Relaxed surfaces of SrAl2O4 (P21/c)

Miller indices refer to the conventional cell with roughly a = 8.2 Å, b = 8.8 Å, c = 10.4 Å, beta = 94.1°. A slab's termination, or an adsorbate's site, needn't be the most stable one. Unless it was free, the lattice is the bulk crystal's, which may come from another functional.

A (100) slab (32 Al, 64 O and 16 Sr atoms), relaxed in r2SCAN with the first 56 atoms held:
112
Lattice="8.7956 0 0 0 10.4184 0 0 0 32.0323" pbc="T T F"
O 7.468 3.575 11.94
O 5.725 8.784 11.94
Sr 2.149 2.809 12.138
Sr 2.249 8.019 12.138
O 8.258 1.319 13.285
O 4.936 6.528 13.285
Al 3.553 0.219 13.484
Al 0.845 5.429 13.484
O 4.998 1.212 13.641
Al 7.872 3.018 13.554
O 8.195 6.421 13.641
Al 5.321 8.227 13.554
O 3.729 3.872 13.875
O 0.669 9.081 13.875
O 2.182 1.1 14.141
O 2.216 6.309 14.141
O 0.53 3.834 14.165
O 3.867 9.044 14.165
Al 0.573 0.374 14.253
Al 3.825 5.583 14.253
Al 4.916 2.751 14.512
Al 8.277 7.96 14.512
O 6.543 3.383 14.624
O 6.651 8.593 14.624
O 0.018 0.677 15.894
O 4.38 5.887 15.894
Sr 6.289 0.23 15.982
Sr 6.904 5.44 15.982
O 4.415 2.307 16.139
Sr 1.892 2.754 16.051
O 8.778 7.516 16.139
Sr 2.506 7.963 16.051
O 2.253 4.81 17.408
O 2.145 10.019 17.408
Al 0.519 0.233 17.52
Al 3.879 5.442 17.52
Al 4.971 2.61 17.779
Al 8.222 7.82 17.779
O 6.58 1.884 17.891
O 8.265 4.359 17.867
O 6.614 7.094 17.891
O 4.928 9.568 17.867
O 5.067 4.322 18.157
O 8.126 9.531 18.157
O 0.6 1.773 18.392
O 3.797 6.982 18.392
Al 7.95 2.765 18.548
Al 0.923 5.175 18.478
Al 5.243 7.974 18.548
Al 3.474 10.385 18.478
O 3.86 1.665 18.747
O 0.538 6.875 18.747
Sr 6.547 0.175 19.894
Sr 6.647 5.384 19.894
O 1.328 4.618 20.092
O 3.07 9.827 20.092
O 8.575 7.747 7.806
Sr 6.968 5.856 7.855
Sr 2.092 7.965 8.261
O 4.853 4.791 8.452
O 2.167 5.61 9.049
O 2.042 10.306 9.148
Al 8.097 8.248 9.406
O 6.451 2.617 9.612
O 8.222 4.897 9.636
O 4.88 9.977 9.607
Al 0.579 0.567 9.686
Al 4.889 3.383 9.665
Al 3.806 5.64 9.65
O 6.541 7.46 9.651
O 8.061 9.943 9.882
O 3.691 2.158 10.018
Al 3.474 0.447 10.066
O 3.839 7.371 10.087
O 0.436 2.159 10.232
Al 0.872 5.732 10.194
Al 7.893 3.294 10.274
Al 5.225 8.437 10.289
O 0.578 7.482 10.385
O 4.462 4.607 10.914
Sr 6.455 0.741 11.497
Sr 6.545 5.816 11.72
O 3.048 0.057 11.773
O 1.303 5.195 11.798
O 7.493 2.998 20.235
Sr 2.25 2.378 20.312
O 5.748 8.137 20.259
Sr 2.341 7.452 20.535
O 4.333 3.586 21.118
O 8.217 0.712 21.647
Al 3.571 10.175 21.743
Al 7.923 2.462 21.839
Al 0.902 4.899 21.758
O 8.36 6.034 21.801
O 4.957 0.822 21.946
O 5.105 6.035 22.015
Al 5.322 7.746 21.966
O 0.735 8.669 22.15
Al 8.216 7.626 22.346
O 2.254 0.733 22.381
Al 4.99 2.554 22.382
O 0.574 3.297 22.397
Al 3.907 4.81 22.367
O 2.344 5.577 22.42
O 3.916 8.634 22.425
Al 0.698 10.363 22.626
O 6.753 8.306 22.884
O 6.629 2.583 22.983
O 3.943 3.403 23.58
Sr 6.704 0.229 23.772
O 0.221 0.446 24.226
Sr 1.828 2.337 24.177

A (100) slab (32 Al, 64 O and 16 Sr atoms), relaxed in r2SCAN with the first 50 atoms held:
112
Lattice="8.7956 0 0 0 10.4184 0 0 0 30.6935" pbc="T T F"
Al 3.553 0.776 12.057
Al 7.872 3.574 12.127
Al 0.845 5.985 12.057
Al 5.321 8.783 12.127
O 4.998 1.768 12.214
O 8.195 6.977 12.214
O 3.729 4.428 12.448
O 0.669 9.637 12.448
O 2.182 1.656 12.715
O 0.53 4.391 12.739
O 2.216 6.865 12.715
O 3.867 9.6 12.739
Al 0.573 0.93 12.827
Al 3.825 6.139 12.827
Al 4.916 3.308 13.086
Al 8.277 8.517 13.086
O 6.543 3.94 13.197
O 6.651 9.149 13.197
O 0.018 1.234 14.467
O 4.38 6.443 14.467
Sr 6.289 0.787 14.555
Sr 1.892 3.31 14.624
Sr 6.904 5.996 14.555
Sr 2.506 8.519 14.624
O 4.415 2.863 14.712
O 8.778 8.072 14.712
O 2.145 0.157 15.982
O 2.253 5.366 15.982
Al 0.519 0.789 16.093
Al 3.879 5.998 16.093
Al 4.971 3.167 16.352
O 8.265 4.915 16.44
Al 8.222 8.376 16.352
O 4.928 10.124 16.44
O 6.58 2.441 16.464
O 6.614 7.65 16.464
O 5.067 4.878 16.731
O 8.126 10.087 16.731
O 0.6 2.329 16.965
O 3.797 7.538 16.965
Al 3.474 0.523 17.051
Al 7.95 3.321 17.122
Al 0.923 5.732 17.051
Al 5.243 8.53 17.122
O 3.86 2.222 17.32
O 0.538 7.431 17.32
Sr 6.547 0.731 18.467
Sr 6.647 5.94 18.467
O 1.328 5.174 18.665
O 3.07 10.384 18.665
O 2.19 0.788 7.66
O 2.208 5.998 7.66
O 6.599 3.031 8.149
O 6.594 8.24 8.149
Al 0.71 1.305 8.212
Al 3.688 6.514 8.212
O 5.01 0.297 8.358
Al 5.084 3.728 8.364
O 8.183 5.506 8.358
Al 8.109 8.937 8.364
O 8.238 0.206 8.484
O 4.955 5.415 8.484
Al 3.515 1.044 8.734
Al 0.883 6.253 8.734
O 0.506 2.827 8.919
Al 7.925 3.901 8.885
O 3.892 8.037 8.919
Al 5.269 9.111 8.885
O 3.838 2.779 8.98
O 0.56 7.988 8.98
Sr 6.547 1.3 10.149
Sr 6.646 6.51 10.149
O 3.015 0.564 10.381
O 1.382 5.773 10.381
O 7.325 4.096 10.545
O 5.868 9.305 10.545
Sr 2.17 3.371 10.736
Sr 2.227 8.58 10.736
O 8.271 1.878 11.857
O 4.923 7.087 11.857
O 7.485 3.528 18.817
O 5.708 8.737 18.817
Sr 2.21 2.88 18.998
Sr 2.188 8.089 18.998
Al 3.59 0.256 20.32
Al 0.808 5.465 20.32
O 5.01 1.306 20.365
O 8.116 1.27 20.353
O 5.077 6.479 20.353
O 8.184 6.515 20.365
Al 7.867 3.031 20.466
Al 5.327 8.241 20.466
O 2.194 1.151 20.91
O 3.695 3.912 20.922
O 2.204 6.36 20.91
O 0.703 9.122 20.922
O 0.541 3.862 21.013
O 3.857 9.072 21.013
Al 0.613 0.438 21.265
Al 3.785 5.647 21.265
Al 4.902 2.742 21.449
Al 8.291 7.952 21.449
O 6.539 3.424 21.554
O 6.654 8.633 21.554
Sr 6.597 0.601 22.548
Sr 6.596 5.81 22.548
Sr 2.114 2.631 22.814
Sr 2.284 7.84 22.814
O 0.248 0.914 22.898
O 4.15 6.123 22.898
O 4.474 1.989 22.953
O 8.719 7.198 22.953

A (010) slab (32 Al, 64 O and 16 Sr atoms), relaxed in r2SCAN with the first 56 atoms held:
112
Lattice="8.3004 0 0 0.6982 10.395 0 0 0 32.4271" pbc="T T F"
O 4.73 9.602 12.098
Al 3.082 9.154 12.502
Al 6.383 9.236 12.58
O 2.526 2.16 12.825
O 6.528 5.565 12.756
O 6.471 0.386 12.895
Al 1.759 3.754 12.907
Al 6.791 3.833 12.852
O 3.237 7.44 12.888
O 8.407 3.42 13.408
O 0.591 6.975 13.443
Al 7.239 6.641 13.944
O 5.762 2.955 13.963
Al 2.207 6.562 13.999
O 6.473 8.235 14.026
O 2.527 10.009 13.956
O 2.47 4.83 14.094
Al 2.616 1.159 14.271
Al 5.916 1.241 14.349
O 4.269 0.793 14.753
Sr 8.874 9.057 15.317
O 2.019 2.082 15.641
O 7.308 6.003 15.57
O 2.368 7.279 15.607
Sr 4.481 8.851 15.574
O 6.959 0.805 15.678
Sr 4.132 3.653 15.674
Sr 8.525 3.86 15.932
O 4.618 5.991 16.496
Al 6.265 6.439 16.9
Al 2.965 6.357 16.978
O 6.123 3.038 17.223
O 2.819 10.027 17.154
Al 1.858 1.365 17.25
Al 6.89 1.443 17.305
O 2.178 4.812 17.293
O 6.111 8.152 17.285
O 0.242 1.778 17.806
O 8.757 8.617 17.841
Al 2.108 8.952 18.342
O 2.888 2.243 18.361
O 6.82 5.583 18.354
O 2.875 7.357 18.424
Al 7.14 9.03 18.396
O 6.179 0.368 18.492
Al 2.733 3.956 18.747
Al 6.034 4.038 18.668
O 4.381 4.404 19.151
Sr 0.474 6.535 19.715
O 6.631 3.116 20.039
Sr 4.867 6.742 19.972
O 6.98 8.313 20.005
O 2.04 9.59 19.968
Sr 4.518 1.544 20.072
O 1.69 4.393 20.076
Sr 0.124 1.338 20.329
O 4.6 6.164 7.448
Al 5.994 6.785 8.159
O 6.282 8.407 8.399
O 2.954 10.035 8.402
O 5.94 2.969 8.465
O 1.93 5.031 8.638
Al 3.346 6.013 8.595
Al 1.909 1.221 8.754
Al 6.94 1.698 8.861
O 0.323 1.788 8.954
O 0.615 8.445 9.254
O 6.66 5.737 9.402
Al 2.267 8.891 9.509
O 2.918 2.281 9.612
Al 7.329 9.04 9.606
Al 5.866 4.18 9.688
O 3.148 7.38 9.671
O 6.415 0.396 9.833
Al 2.561 3.971 9.853
O 4.188 4.772 9.942
Sr 0.467 6.43 10.691
O 2.165 9.695 11.125
O 6.447 3.279 11.165
O 6.99 8.328 11.215
Sr 4.516 1.487 11.265
O 1.672 4.332 11.293
Sr 4.938 6.822 11.314
Sr 0.146 1.253 11.663
O 4.776 9.614 20.942
Al 3.1 9.267 21.303
O 6.52 5.541 21.428
Al 6.407 9.157 21.426
O 2.695 2.238 21.623
Al 6.825 3.828 21.626
Al 1.839 3.791 21.713
O 3.165 7.571 21.748
O 6.611 0.213 21.837
O 8.463 3.38 22.128
O 8.758 6.895 22.431
O 5.792 2.861 22.684
O 2.59 4.991 22.759
O 2.606 10.2 22.759
Al 7.097 6.415 22.868
Al 2.135 6.68 22.905
O 6.396 8.09 22.859
Al 6.001 1.189 23.235
Al 2.78 1.346 23.17
O 4.366 0.668 23.619
Sr 8.861 9.255 23.782
Sr 4.339 4.126 24.108
Sr 4.373 8.718 24.057
O 6.67 5.35 24.185
O 2.298 2.498 24.371
O 2.384 7.533 24.405
O 7.222 1.032 24.452
Sr 8.307 3.198 24.525

A (10-1) slab (32 Al, 64 O and 16 Sr atoms), relaxed in r2SCAN with the first 42 atoms held:
112
Lattice="8.7956 0 0 0 12.8782 0 0 0 28.8719" pbc="T T F"
Sr 2.506 11.872 11.976
Al 3.825 8.894 12.13
O 4.928 1.391 12.335
Al 3.474 2.409 12.278
Sr 2.149 5.409 12.294
O 8.778 11.586 12.331
O 8.126 1.549 12.581
O 3.729 7.34 12.941
Sr 6.547 3.48 13.228
Al 7.872 6.48 13.244
O 0.53 7.498 13.187
O 4.38 10.181 13.191
Al 8.222 12.874 13.392
Sr 6.904 9.895 13.546
O 6.543 7.447 13.828
Al 5.243 0.608 13.882
O 3.07 3.02 13.872
O 6.614 12.39 13.945
O 8.258 5.005 14.131
Al 4.916 6.892 14.15
O 3.797 12.626 14.4
O 4.998 5.152 14.472
Al 3.879 10.886 14.722
O 0.538 12.773 14.741
O 2.182 5.388 14.927
O 5.725 1.879 15
Al 3.553 4.291 14.99
O 2.253 10.331 15.043
Sr 1.892 7.883 15.326
Al 0.573 4.904 15.48
Sr 2.249 1.42 15.644
Al 0.923 11.298 15.628
O 4.415 7.597 15.681
O 8.265 10.28 15.685
O 5.067 10.438 15.931
O 0.669 3.351 16.291
O 3.867 3.509 16.537
O 0.018 6.192 16.541
Al 5.321 2.49 16.594
Sr 6.647 12.369 16.578
Al 4.971 8.884 16.742
Sr 6.289 5.906 16.896
O 2.06 5.567 8.219
Al 3.746 5.908 8.304
O 4.441 11.292 8.341
O 2.386 0.596 8.381
O 4.427 7.43 8.404
O 0.464 8.173 8.412
O 4.467 4.384 8.515
Sr 2.641 9.201 8.834
Al 3.987 0.064 8.91
Sr 2.133 3.197 8.922
Al 0.783 6.572 8.94
O 4.775 1.66 9.105
O 8.099 5.623 9.076
Al 1.026 0.027 9.189
Sr 6.767 7.802 9.398
O 0.059 1.269 9.824
Al 5.013 3.311 9.755
O 0.959 11.314 9.752
Al 5.175 10.859 9.924
O 6.877 11.259 10.094
O 6.593 3.394 10.49
Al 7.838 4.666 10.492
Sr 6.501 0.777 10.611
O 1.405 6.871 10.604
O 4.804 9.289 10.642
O 4.318 12.283 10.568
Al 8.401 10.764 10.781
O 3.752 3.625 11.035
O 0.546 3.771 10.973
O 8.187 9.085 11.201
Al 0.498 2.066 11.378
Al 0.87 8.22 11.603
O 2.214 9.349 11.559
O 2.093 1.457 11.714
O 7.332 5.766 11.744
O 1.463 12.012 17.128
O 6.703 3.442 17.158
O 6.581 8.429 17.313
Al 7.926 9.558 17.269
Al 8.298 2.834 17.494
O 0.608 8.693 17.671
O 5.043 1.275 17.837
O 8.25 1.129 17.899
Al 0.394 7.014 18.091
O 3.992 8.489 18.23
Sr 2.295 4.123 18.261
O 4.478 5.495 18.304
O 7.39 10.907 18.268
Al 0.957 0.234 18.38
O 2.202 1.506 18.382
O 1.918 6.519 18.778
Al 3.621 6.919 18.948
O 8.737 3.63 19.048
Al 3.783 1.588 19.117
O 7.836 6.464 19.12
Sr 2.028 9.976 19.474
Al 7.769 4.873 19.683
O 4.021 3.239 19.767
O 0.696 12.155 19.796
Sr 6.663 1.703 19.95
Al 8.012 11.206 19.932
Al 4.809 4.836 19.962
Sr 6.155 8.577 20.038
O 4.329 0.516 20.357
O 6.409 4.303 20.491
O 4.355 6.486 20.531
O 8.332 9.605 20.46
O 4.369 10.348 20.467
Al 5.05 11.87 20.568
O 6.735 12.211 20.653

A (110) slab (32 Al, 64 O and 16 Sr atoms), relaxed in r2SCAN with the first 48 atoms held:
112
Lattice="10.4184 0 0 -0.5563 12.0809 0 0 0 27.2568" pbc="T T F"
Al 8.376 7.303 11.504
O 4.428 1.495 11.611
O 4.915 7.332 11.598
O 8.784 10.796 11.571
O -0.331 7.632 11.714
O 9.6 1.593 11.917
Sr 3.31 4.324 11.936
Al 3.321 8.029 11.878
Sr 0.731 9.973 11.895
O 7.084 0.212 12.009
Al 6.139 1.684 11.952
Sr 5.94 9.9 11.964
Al 0.789 6.33 12.064
O 1.768 0.41 12.31
Sr 8.519 3.876 12.357
Al 8.783 0.115 12.469
O 2.329 6.869 12.755
O 3.575 9.527 12.766
Al 3.308 1.067 12.889
Al 5.732 6.693 13.039
O 7.431 7.158 12.971
O 0.157 5.07 13.098
O 5.366 4.992 13.172
O 6.443 2.404 13.527
O 2.863 2.547 13.73
O 3.383 12.04 14.085
Al 3.018 10.339 14.218
O 8.593 11.962 14.159
O 1.319 9.874 14.286
Al 5.998 3.884 14.368
O 5.174 7.505 14.491
O 6.421 10.163 14.502
Al 0.523 4.835 14.788
Sr 0.787 1.075 14.9
O 7.538 4.541 14.946
O 2.222 4.739 15.248
Al 7.96 10.701 15.193
Sr 5.996 0.627 15.321
Al 3.167 3.267 15.305
O 10.124 3.358 15.34
Sr 2.809 7.132 15.293
Sr 8.019 7.059 15.362
Al 5.429 9.003 15.379
O 9.081 9.4 15.543
O 4.878 3.456 15.646
O -0.035 6.236 15.686
O 3.834 9.699 15.659
Al 0.374 9.729 15.753
O 1.924 10.147 8.008
O 2.036 3.957 8.335
O 3.985 6.397 8.262
O 9.294 6.4 8.329
O 7.264 4.117 8.47
Al 3.485 4.838 8.512
Sr 0.792 7.617 8.739
O 5.96 1.309 8.76
Al 0.773 11.083 9.022
O 7.422 11.28 9.136
Al 5.782 11.735 9.099
Sr 8.786 1.657 9.237
Al 8.615 5.079 9.15
Al 6.147 3.101 9.292
Sr 6.05 6.921 9.289
O -0.403 9.836 9.338
Sr 3.302 1.519 9.383
O 4.53 3.77 9.433
Al 3.016 10.013 9.417
O 4.72 10.461 9.442
O 0.606 0.611 9.467
O 9.725 3.786 9.681
Al 1.006 4.059 9.759
Al 8.437 10.084 10.007
O 2.121 11.315 10.185
O 2.591 8.586 10.372
O 7.589 8.598 10.476
O 1.412 5.566 10.566
O 7.968 5.77 10.698
O 6.931 2.726 10.802
O 1.682 2.776 10.801
Al 0.785 1.307 11.184
Al 8.521 3.644 16.073
O 2.375 2.225 16.455
O 7.624 2.175 16.456
O 0.782 11.262 16.559
O 7.338 11.466 16.691
O 1.16 8.433 16.78
O 6.159 8.446 16.884
O 6.629 5.717 17.072
Al 0.312 6.947 17.249
Al 8.3 0.892 17.497
O 9.999 1.165 17.576
O 4.776 1.181 17.824
O 8.7 4.34 17.79
O 4.03 6.571 17.814
Al 5.733 7.019 17.839
Sr 6.004 3.432 17.874
O 9.152 7.196 17.919
Al 3.159 1.85 17.965
Sr 0.52 3.294 18.02
Sr 2.7 10.111 17.968
O 1.327 5.752 18.12
Al 0.134 11.953 18.107
Al 2.968 5.296 18.158
Al 7.976 5.948 18.235
O 3.346 3.642 18.497
Sr 7.958 9.415 18.517
Al 5.821 0.113 18.745
O 2.042 0.834 18.787
O 7.27 0.993 18.921
O 9.874 10.632 18.927
O 4.764 10.635 18.995
O 6.826 6.884 19.249
